Relaxed surfaces of BaHfSe3 (P63/mmc)

Miller indices refer to the conventional cell with roughly a = 7.4 Å, c = 18.4 Å. A slab's termination, or an adsorbate's site, needn't be the most stable one. Unless it was free, the lattice is the bulk crystal's, which may come from another functional.

A (10-10) slab (12 Ba, 12 Hf and 36 Se atoms), relaxed in r2SCAN with the first 24 atoms held:
60
Lattice="7.3489 0 0 0 18.4707 0 0 0 28.5396" pbc="T T F"
Se 1.844 10.754 12.145
Se 5.505 10.754 12.145
Se 1.844 16.952 12.145
Se 5.505 16.952 12.145
Ba 0 1.457 13.209
Se 3.674 1.519 13.202
Se 3.674 7.717 13.202
Ba 0 7.778 13.209
Hf 0 12.247 13.209
Hf 0 15.459 13.209
Se 1.828 4.618 14.264
Se 5.521 4.618 14.264
Se 1.847 13.853 14.275
Se 5.502 13.853 14.275
Hf 3.674 3.012 15.331
Hf 3.674 6.223 15.331
Ba 3.674 10.693 15.331
Se 0 10.754 15.338
Se 0 16.952 15.338
Ba 3.674 17.013 15.331
Se 1.831 1.519 16.395
Se 5.518 1.519 16.395
Se 1.831 7.717 16.395
Se 5.518 7.717 16.395
Se 1.77 4.618 8.108
Se 5.579 4.618 8.108
Se 3.674 11.243 8.964
Se 3.674 16.463 8.964
Hf 0 3.068 9.214
Hf 0 6.167 9.214
Ba 0 10.684 9.484
Ba 0 17.022 9.484
Se 1.811 1.351 9.843
Se 5.538 1.351 9.843
Se 1.811 7.884 9.843
Se 5.538 7.884 9.843
Hf 3.674 9.496 10.744
Hf 3.674 18.21 10.744
Se 0 13.853 10.942
Ba 3.674 4.618 11.059
Se 0 4.618 11.309
Ba 3.674 13.853 11.345
Ba 0 4.618 17.194
Se 3.674 13.853 17.231
Ba 0 13.853 17.48
Se 3.674 4.618 17.598
Hf 0 0.261 17.795
Hf 0 8.974 17.795
Se 1.864 10.587 18.697
Se 5.485 10.587 18.697
Se 1.864 17.119 18.697
Se 5.485 17.119 18.697
Ba 3.674 1.448 19.056
Ba 3.674 7.787 19.056
Hf 3.674 12.303 19.326
Hf 3.674 15.403 19.326
Se 0 2.008 19.576
Se 0 7.227 19.576
Se 1.904 13.853 20.432
Se 5.445 13.853 20.432

A (10-10) slab (12 Ba, 12 Hf and 36 Se atoms), relaxed in r2SCAN with the first 36 atoms held:
60
Lattice="7.3489 0 0 0 18.4707 0 0 0 30.665" pbc="T T F"
Se 0 13.853 12.139
Hf 3.674 0 12.15
Se 0 4.618 12.161
Ba 3.674 4.618 12.15
Hf 3.674 9.235 12.15
Ba 3.674 13.853 12.15
Se 1.844 10.754 13.207
Se 5.505 10.754 13.207
Se 1.844 16.952 13.207
Se 5.505 16.952 13.207
Ba 0 1.457 14.272
Se 3.674 1.519 14.264
Se 3.674 7.717 14.264
Ba 0 7.778 14.272
Hf 0 12.247 14.272
Hf 0 15.459 14.272
Se 1.828 4.618 15.327
Se 5.521 4.618 15.327
Se 1.847 13.853 15.338
Se 5.502 13.853 15.338
Hf 3.674 3.012 16.393
Hf 3.674 6.223 16.393
Ba 3.674 10.693 16.393
Se 0 10.754 16.401
Se 0 16.952 16.401
Ba 3.674 17.013 16.393
Se 1.831 1.519 17.458
Se 5.518 1.519 17.458
Se 1.831 7.717 17.458
Se 5.518 7.717 17.458
Hf 0 0 18.515
Ba 0 4.618 18.515
Se 3.674 4.618 18.526
Hf 0 9.235 18.515
Ba 0 13.853 18.515
Se 3.674 13.853 18.504
Se 0 8.097 7.956
Ba 3.674 7.45 8.581
Se 1.82 4.58 8.99
Se 5.529 4.58 8.99
Hf 0 6.302 9.705
Se 3.674 10.634 9.938
Hf 0 3.065 10.266
Ba 0 10.272 10.421
Se 1.848 1.352 10.932
Se 5.501 1.352 10.932
Se 1.812 7.55 11.289
Se 5.537 7.55 11.289
Se 1.862 16.786 19.376
Se 5.487 16.786 19.376
Se 1.827 10.587 19.733
Se 5.522 10.587 19.733
Ba 3.674 1.037 20.244
Hf 3.674 12.301 20.399
Se 0 1.399 20.727
Hf 3.674 15.537 20.96
Se 1.855 13.815 21.675
Se 5.494 13.815 21.675
Ba 0 16.686 22.084
Se 3.674 17.332 22.709

A (10-11) slab (24 Ba, 24 Hf and 72 Se atoms), relaxed in r2SCAN with the first 46 atoms held:
120
Lattice="14.6979 0 0 3.6745 19.5364 0 0 0 27.8344" pbc="T T F"
Hf 3.674 13.924 11.933
Hf 11.023 13.924 11.933
Ba 3.674 2.292 12.413
Se 7.349 2.289 12.423
Ba 11.023 2.292 12.413
Se 14.698 2.289 12.423
Se 1.844 5.567 12.423
Se 5.505 5.567 12.423
Se 9.193 5.567 12.423
Se 12.854 5.567 12.423
Ba 7.349 8.727 12.386
Ba 14.698 8.727 12.386
Se 3.674 8.783 12.413
Se 11.023 8.783 12.413
Se 5.521 12.059 12.418
Se 9.177 12.059 12.418
Se 12.87 12.059 12.418
Se 16.526 12.059 12.418
Ba 3.674 18.15 13.389
Ba 11.023 18.15 13.389
Se 7.349 18.21 13.402
Se 14.698 18.21 13.402
Hf 3.674 6.658 13.917
Hf 11.023 6.658 13.917
Se 3.674 14.643 14.432
Se 11.023 14.643 14.432
Ba 7.349 14.703 14.445
Ba 14.698 14.703 14.445
Se 1.828 1.258 15.416
Se 5.521 1.258 15.416
Se 9.177 1.258 15.416
Se 12.87 1.258 15.416
Se 3.674 4.534 15.421
Se 11.023 4.534 15.421
Ba 7.349 4.589 15.448
Ba 14.698 4.589 15.448
Se 1.844 7.75 15.411
Se 5.505 7.75 15.411
Se 9.193 7.75 15.411
Se 12.854 7.75 15.411
Ba 3.674 11.024 15.421
Se 7.349 11.028 15.411
Ba 11.023 11.024 15.421
Se 14.698 11.028 15.411
Hf 7.349 18.929 15.901
Hf 14.698 18.929 15.901
Hf 14.707 8.789 8.27
Se 7.137 16.186 8.339
Se 14.559 16.262 8.369
Ba 3.751 16.584 8.995
Ba 11.135 16.58 8.975
Se 15.248 6.587 9.111
Se 12.541 9.422 9.092
Se 5.315 9.689 9.216
Se 16.266 10.348 9.198
Se 7.333 6.672 9.269
Se 11.092 13.125 9.346
Se 1.802 3.209 9.432
Se 9.152 3.223 9.414
Se 12.882 3.351 9.444
Se 8.965 9.858 9.434
Se 3.733 13.206 9.366
Se 5.451 3.271 9.484
Ba 4.058 6.675 9.785
Ba 10.534 6.749 9.763
Ba 7.325 13.125 9.828
Se 9.164 19.132 9.884
Se 16.471 19.227 9.899
Ba 14.685 13.386 10.007
Hf 7.298 1.518 10.082
Hf 14.675 1.473 10.052
Se 5.376 19.105 10.304
Se 12.716 19.121 10.285
Hf 7.367 17.388 10.539
Hf 14.695 17.461 10.595
Hf 7.341 4.656 10.703
Hf 3.846 10.883 10.767
Hf 10.784 10.875 10.757
Hf 14.704 4.516 10.861
Se 9.183 15.704 11.457
Se 16.559 15.797 11.529
Se 5.594 15.678 11.624
Se 12.911 15.72 11.618
Se 5.461 17.133 16.216
Se 12.778 17.175 16.211
Se 16.511 17.056 16.306
Se 9.19 17.149 16.378
Hf 14.692 8.801 16.973
Hf 3.914 2.442 17.077
Hf 10.852 2.433 17.067
Hf 7.357 8.661 17.131
Hf 3.678 15.392 17.24
Hf 11.005 15.465 17.295
Se 5.656 13.732 17.55
Se 12.996 13.748 17.53
Hf 7.399 11.798 17.752
Hf 14.72 11.843 17.783
Ba 3.687 19.467 17.828
Se 16.6 13.625 17.935
Ba 7.373 0.191 18.006
Ba 10.64 6.642 18.049
Se 9.208 13.72 17.951
Ba 4.164 6.567 18.071
Se 9.247 10.046 18.35
Se 5.733 3.459 18.4
Se 16.514 9.965 18.391
Se 5.546 10.094 18.42
Se 12.895 10.108 18.403
Se 10.964 0.11 18.469
Se 3.606 0.191 18.488
Se 13.13 2.968 18.636
Se 9.383 3.627 18.618
Se 7.365 6.645 18.565
Se 2.157 3.894 18.743
Se 14.147 6.73 18.723
Ba 14.621 16.269 18.84
Ba 7.238 16.273 18.859
Se 3.813 16.591 19.466
Se 11.236 16.667 19.496
Hf 14.689 4.528 19.564

A (10-13) slab (18 Ba, 18 Hf and 54 Se atoms), relaxed in r2SCAN with the first 34 atoms held:
90
Lattice="7.3489 0 0 3.6745 26.5652 0 0 0 29.1049" pbc="T T F"
Se 1.844 2.143 12.325
Se 5.505 2.143 12.325
Se 1.831 11.027 12.355
Se 5.518 11.027 12.355
Hf 7.349 12.843 12.711
Se 5.518 14.658 13.068
Se 9.18 14.658 13.068
Se 5.505 23.542 13.097
Se 9.193 23.542 13.097
Hf 3.674 16.462 13.401
Ba 3.674 5.058 13.818
Se 7.349 5.066 13.81
Se 5.521 18.344 13.814
Se 9.177 18.344 13.814
Hf 7.349 2.417 14.139
Se 3.674 26.413 14.545
Ba 7.349 26.376 14.496
Se 3.674 8.732 14.575
Ba 7.349 8.78 14.614
Hf 3.674 23.838 14.924
Ba 3.674 12.331 15.234
Se 7.349 12.379 15.273
Se 3.674 21.263 15.302
Ba 7.349 21.3 15.351
Hf 3.674 18.694 15.709
Se 1.847 2.767 16.034
Se 5.502 2.767 16.034
Se 3.674 16.045 16.038
Ba 7.349 16.053 16.03
Hf 7.349 4.649 16.447
Se 1.844 6.453 16.78
Se 5.505 6.453 16.78
Se 5.505 24.134 16.75
Se 9.193 24.134 16.75
Se 4.428 15.47 7.862
Se 8.502 18.655 8.068
Se 8.248 6.816 8.337
Se 5.577 1.627 8.642
Hf 3.448 17.621 8.56
Se 1.708 1.555 8.651
Se 5.157 19.346 8.866
Se 3.486 9.542 9.345
Hf 7.404 20.786 9.322
Se 9.234 22.57 9.406
Se 5.641 22.725 9.377
Hf 2.889 6.962 9.766
Ba 7.317 9.602 9.884
Ba 7.311 4.086 10.104
Se 7.365 13.308 10.121
Hf 3.636 1.913 10.193
Se 3.636 4.579 10.169
Ba 6.872 16.596 10.233
Ba 3.525 13.452 10.39
Ba 3.644 26.216 10.765
Se 3.087 16.939 10.918
Se 7.406 25.891 10.962
Hf 7.374 23.421 11.176
Se 5.364 7.296 11.474
Ba 3.782 20.924 11.646
Se 7.426 20.532 11.792
Se 1.661 7.464 11.934
Hf 3.758 9.176 11.975
Hf 3.661 8.186 17.209
Se 5.937 18.687 17.258
Se 5.265 10.346 17.524
Se 1.567 9.905 17.633
Hf 7.294 11.868 17.77
Ba 7.338 0.495 17.949
Se 9.507 19.111 17.904
Se 3.667 0.497 18.005
Se 2.073 13.721 18.171
Se 5.638 14.046 18.328
Hf 7.364 24.279 18.59
Ba 3.647 3.956 18.653
Ba 3.727 22.052 18.801
Se 7.352 4.156 19.048
Se 7.476 21.767 19.22
Ba 7.277 7.322 19.321
Ba 3.822 16.835 19.261
Hf 7.116 19.205 19.39
Se 3.772 7.871 19.825
Hf 7.626 14.264 19.811
Ba 3.416 11.077 19.997
Se 7.884 16.734 20.415
Se 5.443 25.021 20.359
Se 9.212 25.048 20.397
Hf 3.639 0.181 20.493
Se 7.487 11.9 20.731
Se 5.108 19.381 20.808
Se 3.615 2.413 21.464

A (10-13) slab (18 Ba, 18 Hf and 54 Se atoms), relaxed in r2SCAN with the first 34 atoms held:
90
Lattice="7.3489 0 0 3.6745 26.5652 0 0 0 29.1049" pbc="T T F"
Se 1.844 2.143 12.325
Se 5.505 2.143 12.325
Se 1.831 11.027 12.355
Se 5.518 11.027 12.355
Hf 7.349 12.843 12.711
Se 5.518 14.658 13.068
Se 9.18 14.658 13.068
Se 5.505 23.542 13.097
Se 9.193 23.542 13.097
Hf 3.674 16.462 13.401
Ba 3.674 5.058 13.818
Se 7.349 5.066 13.81
Se 5.521 18.344 13.814
Se 9.177 18.344 13.814
Hf 7.349 2.417 14.139
Se 3.674 26.413 14.545
Ba 7.349 26.376 14.496
Se 3.674 8.732 14.575
Ba 7.349 8.78 14.614
Hf 3.674 23.838 14.924
Ba 3.674 12.331 15.234
Se 7.349 12.379 15.273
Se 3.674 21.263 15.302
Ba 7.349 21.3 15.351
Hf 3.674 18.694 15.709
Se 1.847 2.767 16.034
Se 5.502 2.767 16.034
Se 3.674 16.045 16.038
Ba 7.349 16.053 16.03
Hf 7.349 4.649 16.447
Se 1.844 6.453 16.78
Se 5.505 6.453 16.78
Se 5.505 24.134 16.75
Se 9.193 24.134 16.75
Se 4.435 15.471 7.862
Se 8.506 18.656 8.067
Se 8.241 6.814 8.344
Se 1.712 1.55 8.641
Se 5.572 1.628 8.63
Hf 3.451 17.62 8.561
Se 5.163 19.339 8.878
Se 3.488 9.536 9.339
Hf 7.409 20.787 9.324
Se 9.237 22.572 9.406
Se 5.644 22.721 9.377
Hf 2.886 6.952 9.768
Ba 7.316 9.596 9.885
Ba 7.319 4.047 10.078
Se 7.365 13.307 10.123
Hf 3.637 1.906 10.17
Se 3.636 4.578 10.169
Ba 6.879 16.599 10.233
Ba 3.527 13.461 10.384
Ba 3.64 26.246 10.729
Se 3.081 16.926 10.916
Se 7.407 25.891 10.96
Hf 7.375 23.425 11.176
Se 5.365 7.297 11.488
Ba 3.784 20.933 11.644
Se 7.431 20.531 11.794
Se 1.664 7.466 11.939
Hf 3.756 9.179 11.961
Hf 3.662 8.18 17.19
Se 5.936 18.684 17.264
Se 5.192 10.41 17.543
Se 1.51 9.87 17.668
Hf 7.275 11.865 17.766
Ba 7.338 0.492 17.943
Se 9.505 19.111 17.904
Se 3.667 0.497 18.01
Se 2.078 13.691 18.185
Se 5.672 14.089 18.313
Hf 7.362 24.279 18.587
Ba 3.645 3.941 18.656
Ba 3.724 22.057 18.802
Se 7.351 4.144 19.05
Se 7.476 21.767 19.223
Ba 7.265 7.288 19.346
Ba 3.826 16.842 19.262
Hf 7.121 19.207 19.391
Se 3.784 7.858 19.816
Hf 7.638 14.273 19.821
Ba 3.356 11.038 20.038
Se 7.906 16.737 20.433
Se 5.445 25.017 20.362
Se 9.215 25.043 20.395
Hf 3.642 0.175 20.497
Se 7.446 11.91 20.737
Se 5.117 19.375 20.816
Se 3.619 2.408 21.469

A (11-26) slab (30 Ba, 30 Hf and 90 Se atoms), relaxed in r2SCAN with the first 42 atoms held:
150
Lattice="12.7287 0 0 0 28.7616 0 0 0 27.5987" pbc="T T F"
Ba 2.121 9.684 12.619
Ba 4.243 24.064 12.619
Ba 6.364 0.149 12.682
Se 12.718 0.149 12.682
Ba 4.243 4.995 12.745
Se 10.615 4.956 12.698
Se 8.478 9.723 12.666
Ba 0 14.53 12.682
Se 6.375 14.53 12.682
Se 8.478 19.336 12.698
Ba 2.121 19.376 12.745
Se 10.615 24.104 12.666
Se 5.307 8.319 13.842
Hf 10.607 10.682 13.811
Se 1.057 22.7 13.842
Hf 8.486 25.063 13.811
Hf 2.121 1.18 13.913
Se 7.421 3.542 13.882
Se 1.057 3.552 13.874
Hf 0 5.931 13.862
Se 11.672 8.31 13.85
Se 3.177 13.114 13.868
Se 9.541 13.129 13.856
Hf 4.243 15.561 13.913
Se 5.307 17.933 13.874
Se 11.672 17.923 13.882
Hf 6.364 20.312 13.862
Se 7.421 22.69 13.85
Se 3.188 27.495 13.868
Se 9.552 27.509 13.856
Se 2.114 6.906 15.026
Ba 8.486 6.867 14.979
Se 0.011 11.713 15.042
Ba 6.364 11.713 15.042
Ba 10.607 21.248 14.979
Se 4.25 21.287 15.026
Ba 0 26.094 15.042
Se 6.353 26.094 15.042
Se 4.25 2.139 15.058
Ba 10.607 2.178 15.105
Se 2.114 16.52 15.058
Ba 8.486 16.559 15.105
Se 3.226 19.814 7.913
Se 8.607 15.39 7.979
Se 10.533 10.643 8.123
Se 10.497 0.672 8.199
Se 3.188 4.819 8.25
Se 5.063 23.935 8.28
Se 8.707 25.233 8.279
Se 1.369 9.248 8.445
Se 6.91 20.505 8.497
Ba 3.955 1.583 8.589
Se 12.24 5.875 8.572
Ba 4.291 10.701 8.625
Ba 2.047 25.127 8.578
Ba 6.175 5.942 8.717
Ba 0.209 20.22 8.677
Se 6.704 28.551 8.663
Se 1.241 28.517 8.921
Se 9.161 4.146 8.996
Se 7.259 9.135 8.966
Se 5.511 13.706 9.007
Se 11.828 23.494 8.958
Se 9.913 18.702 9.058
Hf 4.692 21.39 9.099
Hf 6.538 25.913 9.15
Hf 8.511 1.62 9.245
Hf 1.737 6.742 9.167
Hf 12.591 11.389 9.249
Hf 10.556 16.104 9.287
Se 11.876 13.891 9.396
Ba 6.821 17.393 9.979
Ba 12.212 2.908 10.137
Ba 8.556 12.702 10.058
Ba 10.338 8.082 10.202
Ba 8.799 22.362 10.304
Se 6.186 3.03 10.432
Se 4.144 7.768 10.428
Se 2.174 12.328 10.363
Se 0.135 17.365 10.397
Se 2.324 22.445 10.397
Se 4.197 26.758 10.44
Ba 10.588 26.899 10.469
Hf 4.291 13.673 11.189
Hf 6.356 8.936 11.339
Hf 0.033 23.213 11.301
Hf 2.08 27.972 11.251
Se 11.927 10.672 11.539
Se 3.274 16.038 11.478
Se 9.349 1.471 11.636
Se 3.15 1.662 11.577
Hf 8.371 4.07 11.553
Se 7.462 6.461 11.64
Se 9.541 15.986 11.609
Hf 10.756 18.404 11.573
Se 5.058 20.817 11.643
Se 7.225 25.519 11.563
Se 0.825 25.697 11.594
Se 1.29 6.341 11.671
Se 5.318 11.191 11.736
Se 11.73 20.847 11.656
Se 7.69 0.781 16.037
Hf 4.293 7.862 16.105
Se 3.263 10.507 16.094
Hf 2.068 22.15 16.119
Se 3.084 24.952 16.079
Se 9.642 10.155 16.239
Se 11.542 15.07 16.152
Se 11.926 5.034 16.314
Se 7.179 19.701 16.322
Se 9.422 24.583 16.294
Hf 6.339 3.039 16.397
Se 5.396 5.527 16.434
Se 5.206 15.134 16.377
Se 0.985 19.906 16.381
Se 1.092 0.979 16.453
Hf 0.026 17.313 16.549
Hf 8.301 26.938 16.473
Hf 10.782 12.566 16.594
Ba 2.454 4.147 16.978
Ba 1.905 13.764 17.048
Ba 4.383 28.099 16.998
Ba 3.991 18.301 17.073
Ba 12.72 9.031 17.241
Ba 6.456 22.92 17.274
Se 6.385 9.133 17.387
Se 12.701 23.545 17.368
Se 10.467 18.421 17.501
Se 8.395 13.52 17.555
Se 10.681 27.867 17.593
Se 8.575 3.988 17.676
Hf 4.355 10.195 18.304
Hf 2.007 24.59 18.266
Hf 6.365 14.517 18.432
Hf 12.709 0.134 18.468
Se 5.233 2.226 18.531
Hf 10.899 4.545 18.514
Se 1.415 16.766 18.519
Hf 8.221 18.973 18.47
Se 12.181 12.012 18.564
Se 3.073 8.045 18.68
Se 3.303 22.47 18.666
Se 7.04 26.876 18.655
Ba 8.283 1.047 19.195
Se 4.72 12.636 19.243
Se 1.651 27.066 19.237
Se 6.728 16.951 19.28
Se 11.838 2.29 19.611
Se 11.205 6.623 19.647
Se 7.957 21.079 19.631
